Relaxed structures: Fm-3m NbN(100) on Pnma PbCl2(001)

10 cells of NbN(100) on 3 of PbCl2(001), with [001] along [010]; the film is strained by +3.1% and +2.7% in the plane and −0.8% along its normal. The learned potential PET-MAD placed the film on the substrate, for up to three pairs of terminations. DFT then relaxed up to 6 Å on each side of the interface, with the rest of the substrate held and the rest of the film rigid, and the same atoms of each slab alone.

The interface (48 Cl, 60 N, 60 Nb and 24 Pb atoms), relaxed in r2SCAN+rVV10:
192
Lattice="4.524 0 0 0 22.7008 0 0 0 43.2" pbc="T T F"
Cl 3.391 7.47 6.579
Cl 3.391 15.037 6.579
Cl 3.391 22.604 6.579
Cl 1.132 2.604 7.232
Cl 1.132 10.171 7.232
Cl 1.132 17.738 7.232
Pb 1.129 5.754 7.334
Pb 1.129 13.321 7.334
Pb 1.129 20.888 7.334
Pb 3.393 1.764 8.766
Cl 3.39 4.725 8.77
Pb 3.393 9.331 8.766
Cl 3.39 12.292 8.77
Pb 3.393 16.898 8.766
Cl 3.39 19.859 8.77
Cl 1.132 7.31 9.556
Cl 1.132 14.877 9.556
Cl 1.132 22.444 9.556
Cl 1.133 3.644 11.168
Cl 1.133 11.211 11.168
Cl 1.133 18.777 11.168
Pb 3.393 5.584 11.748
Pb 3.393 13.151 11.748
Pb 3.393 20.718 11.748
Cl 3.393 1.077 11.945
Cl 3.393 8.643 11.945
Cl 3.393 16.21 11.945
Cl 1.131 6.49 13.303
Cl 1.131 14.057 13.303
Cl 1.131 21.624 13.303
Pb 1.131 1.983 13.501
Pb 1.131 9.55 13.501
Pb 1.131 17.117 13.501
Cl 3.393 3.947 14.093
Cl 3.393 11.514 14.093
Cl 3.393 19.081 14.093
Cl 3.393 0.163 15.683
Cl 3.393 7.73 15.683
Cl 3.393 15.297 15.683
Pb 1.131 5.766 16.275
Pb 1.131 13.333 16.275
Pb 1.131 20.9 16.275
Cl 1.131 2.707 16.472
Cl 1.131 10.274 16.472
Cl 1.131 17.841 16.472
Cl 3.393 4.86 17.83
Cl 3.393 12.427 17.83
Cl 3.393 19.994 17.83
Pb 3.393 1.801 18.028
Pb 3.393 9.367 18.028
Pb 3.393 16.934 18.028
Cl 1.134 14.965 18.541
Cl 1.101 7.376 18.605
Cl 1.173 22.582 18.614
Cl 1.369 3.796 20.218
Cl 1.285 18.748 20.212
Cl 0.71 11.263 20.258
Pb 3.556 5.74 20.728
Pb 3.028 12.976 20.74
Cl 3.371 15.944 20.806
Cl 3.268 8.56 20.916
Pb 3.551 20.473 20.943
Cl 3.643 0.793 21.167
Pb 1.413 1.989 22.481
Pb 1.239 16.627 22.55
Cl 1.501 6.44 22.893
Pb 0.817 9.186 22.947
Cl 0.146 13.905 22.943
Cl 1.414 21.188 22.871
Cl 3.768 3.946 22.97
Cl 3.644 18.485 23.048
Cl 2.453 11.464 23.148
N 1.831 0.112 25.421
N 3.948 6.639 25.446
N 1.956 13.856 25.423
N 4.049 16.091 25.396
N 3.965 2.244 25.462
N 1.736 4.392 25.478
N 1.787 8.908 25.487
Nb 4.022 4.399 25.632
Nb 1.712 6.548 25.596
N 4.217 11.681 25.61
Nb 1.783 11.828 25.629
Nb 4.24 13.908 25.599
Nb 1.79 15.94 25.65
N 1.77 18.302 25.579
N 4.017 20.554 25.586
Nb 1.668 20.73 25.618
Nb 4.136 0.085 25.696
Nb 1.656 2.218 25.683
Nb 3.894 8.692 25.656
Nb 3.91 18.209 25.656
N 1.887 11.367 27.638
Nb 1.692 13.693 27.648
Nb 3.967 16.142 27.644
N 3.872 0.157 27.709
N 1.809 2.24 27.728
Nb 4.059 2.434 27.682
Nb 1.586 4.478 27.721
N 3.852 4.681 27.726
N 1.628 6.746 27.694
Nb 3.876 6.923 27.671
Nb 1.807 8.971 27.7
N 4.067 9.292 27.668
N 3.96 13.84 27.695
N 1.698 15.941 27.71
Nb 1.906 18.168 27.735
N 4.154 18.373 27.733
N 1.858 20.429 27.696
Nb 1.636 22.669 27.661
Nb 4.193 11.592 27.77
Nb 4.138 20.623 27.793
N 4.16 6.797 29.847
Nb 3.849 9.012 29.832
Nb 1.569 11.556 29.79
N 1.893 13.799 29.84
N 4.122 15.894 29.848
Nb 1.504 20.621 29.844
N 1.784 0.159 29.854
N 3.924 2.242 29.862
Nb 1.629 2.501 29.89
Nb 4.183 4.485 29.869
N 1.888 4.746 29.877
Nb 1.914 7.054 29.854
N 1.61 9.305 29.86
N 3.846 11.308 29.91
Nb 4.167 13.557 29.87
Nb 1.885 16.157 29.895
Nb 3.8 18.132 29.85
N 1.562 18.373 29.881
N 3.789 20.39 29.912
Nb 4.079 22.621 29.886
Nb 1.724 0.086 32.01
N 3.986 0.086 32.01
N 1.724 2.356 32.01
Nb 3.986 2.356 32.01
Nb 1.724 4.626 32.01
N 3.986 4.626 32.01
N 1.724 6.896 32.01
Nb 3.986 6.896 32.01
Nb 1.724 9.167 32.01
N 3.986 9.167 32.01
N 1.724 11.437 32.01
Nb 3.986 11.437 32.01
Nb 1.724 13.707 32.01
N 3.986 13.707 32.01
N 1.724 15.977 32.01
Nb 3.986 15.977 32.01
Nb 1.724 18.247 32.01
N 3.986 18.247 32.01
N 1.724 20.517 32.01
Nb 3.986 20.517 32.01
N 1.734 0.102 34.154
N 3.996 2.372 34.154
N 1.734 4.642 34.154
N 3.996 6.912 34.154
N 1.734 9.182 34.154
N 3.996 11.452 34.154
N 1.734 13.722 34.154
N 3.996 15.992 34.154
N 1.734 18.262 34.154
N 3.996 20.532 34.154
Nb 3.997 0.101 34.301
Nb 1.735 2.371 34.301
Nb 3.997 4.641 34.301
Nb 1.735 6.911 34.301
Nb 3.997 9.181 34.301
Nb 1.735 11.451 34.301
Nb 3.997 13.721 34.301
Nb 1.735 15.991 34.301
Nb 3.997 18.261 34.301
Nb 1.735 20.532 34.301
Nb 1.73 0.094 36.218
Nb 3.992 2.364 36.218
Nb 1.73 4.634 36.218
Nb 3.992 6.904 36.218
Nb 1.73 9.174 36.218
Nb 3.992 11.444 36.218
Nb 1.73 13.714 36.218
Nb 3.992 15.984 36.218
Nb 1.73 18.254 36.218
Nb 3.992 20.524 36.218
N 3.994 0.095 36.478
N 1.732 2.365 36.478
N 3.994 4.635 36.478
N 1.732 6.905 36.478
N 3.994 9.175 36.478
N 1.732 11.445 36.478
N 3.994 13.715 36.478
N 1.732 15.986 36.478
N 3.994 18.256 36.478
N 1.732 20.526 36.478

The strained slab of Fm-3m NbN(100) alone (60 N and 60 Nb atoms), relaxed in r2SCAN+rVV10:
120
Lattice="4.524 0 0 0 22.7008 0 0 0 25.6" pbc="T T F"
N 4.103 7.004 7.229
N 1.794 9.219 7.229
N 1.816 0.153 7.271
N 4.092 2.461 7.273
N 1.831 4.719 7.291
N 4.069 11.502 7.296
N 1.806 13.763 7.274
N 4.077 16.065 7.265
N 1.818 18.308 7.263
N 4.077 20.598 7.276
Nb 4.126 0.256 7.535
Nb 1.783 2.358 7.537
Nb 4.054 4.821 7.533
Nb 1.885 6.945 7.526
Nb 4.01 9.269 7.528
Nb 1.845 11.398 7.534
Nb 4.118 13.865 7.536
Nb 1.772 15.967 7.536
Nb 4.033 18.392 7.534
Nb 1.864 20.503 7.535
Nb 1.707 0.285 9.528
Nb 4.198 2.312 9.529
Nb 1.949 4.828 9.543
Nb 4.007 6.852 9.499
N 1.744 7.102 9.544
Nb 1.915 9.376 9.493
Nb 3.951 11.4 9.546
Nb 1.705 13.907 9.533
Nb 4.195 15.94 9.53
Nb 1.935 18.443 9.523
Nb 3.966 20.48 9.536
N 3.966 0.039 9.557
N 1.937 2.56 9.558
N 4.202 4.582 9.558
N 4.177 9.129 9.55
N 1.697 11.639 9.56
N 3.963 13.668 9.558
N 1.937 16.183 9.556
N 4.203 18.207 9.554
N 1.701 20.72 9.553
N 1.968 0.045 11.69
Nb 4.25 0.305 11.708
Nb 1.663 2.282 11.702
N 3.946 2.546 11.691
N 1.662 4.577 11.699
Nb 3.897 4.842 11.711
Nb 1.917 6.818 11.701
N 4.139 7.089 11.683
N 1.781 9.14 11.68
Nb 3.99 9.418 11.708
Nb 2.025 11.384 11.71
N 4.252 11.65 11.699
N 1.963 13.678 11.693
Nb 4.245 13.936 11.706
Nb 1.659 15.916 11.704
N 3.941 16.18 11.69
N 1.684 18.216 11.689
Nb 3.928 18.47 11.703
Nb 1.985 20.46 11.698
N 4.229 20.714 11.696
Nb 1.82 0.158 13.845
N 4.082 0.158 13.845
N 1.82 2.428 13.845
Nb 4.082 2.428 13.845
Nb 1.82 4.698 13.845
N 4.082 4.698 13.845
N 1.82 6.968 13.845
Nb 4.082 6.968 13.845
Nb 1.82 9.238 13.845
N 4.082 9.238 13.845
N 1.82 11.508 13.845
Nb 4.082 11.508 13.845
Nb 1.82 13.778 13.845
N 4.082 13.778 13.845
N 1.82 16.049 13.845
Nb 4.082 16.049 13.845
Nb 1.82 18.319 13.845
N 4.082 18.319 13.845
N 1.82 20.589 13.845
Nb 4.082 20.589 13.845
N 1.83 0.173 15.989
N 4.092 2.443 15.989
N 1.83 4.713 15.989
N 4.092 6.984 15.989
N 1.83 9.254 15.989
N 4.092 11.524 15.989
N 1.83 13.794 15.989
N 4.092 16.064 15.989
N 1.83 18.334 15.989
N 4.092 20.604 15.989
Nb 4.093 0.172 16.136
Nb 1.831 2.443 16.136
Nb 4.093 4.713 16.136
Nb 1.831 6.983 16.136
Nb 4.093 9.253 16.136
Nb 1.831 11.523 16.136
Nb 4.093 13.793 16.136
Nb 1.831 16.063 16.136
Nb 4.093 18.333 16.136
Nb 1.831 20.603 16.136
Nb 1.826 0.166 18.052
Nb 4.088 2.436 18.052
Nb 1.826 4.706 18.052
Nb 4.088 6.976 18.052
Nb 1.826 9.246 18.052
Nb 4.088 11.516 18.052
Nb 1.826 13.786 18.052
Nb 4.088 16.056 18.052
Nb 1.826 18.326 18.052
Nb 4.088 20.596 18.052
N 4.09 0.167 18.313
N 1.828 2.437 18.313
N 4.09 4.707 18.313
N 1.828 6.977 18.313
N 4.09 9.247 18.313
N 1.828 11.517 18.313
N 4.09 13.787 18.313
N 1.828 16.057 18.313
N 4.09 18.327 18.313
N 1.828 20.597 18.313
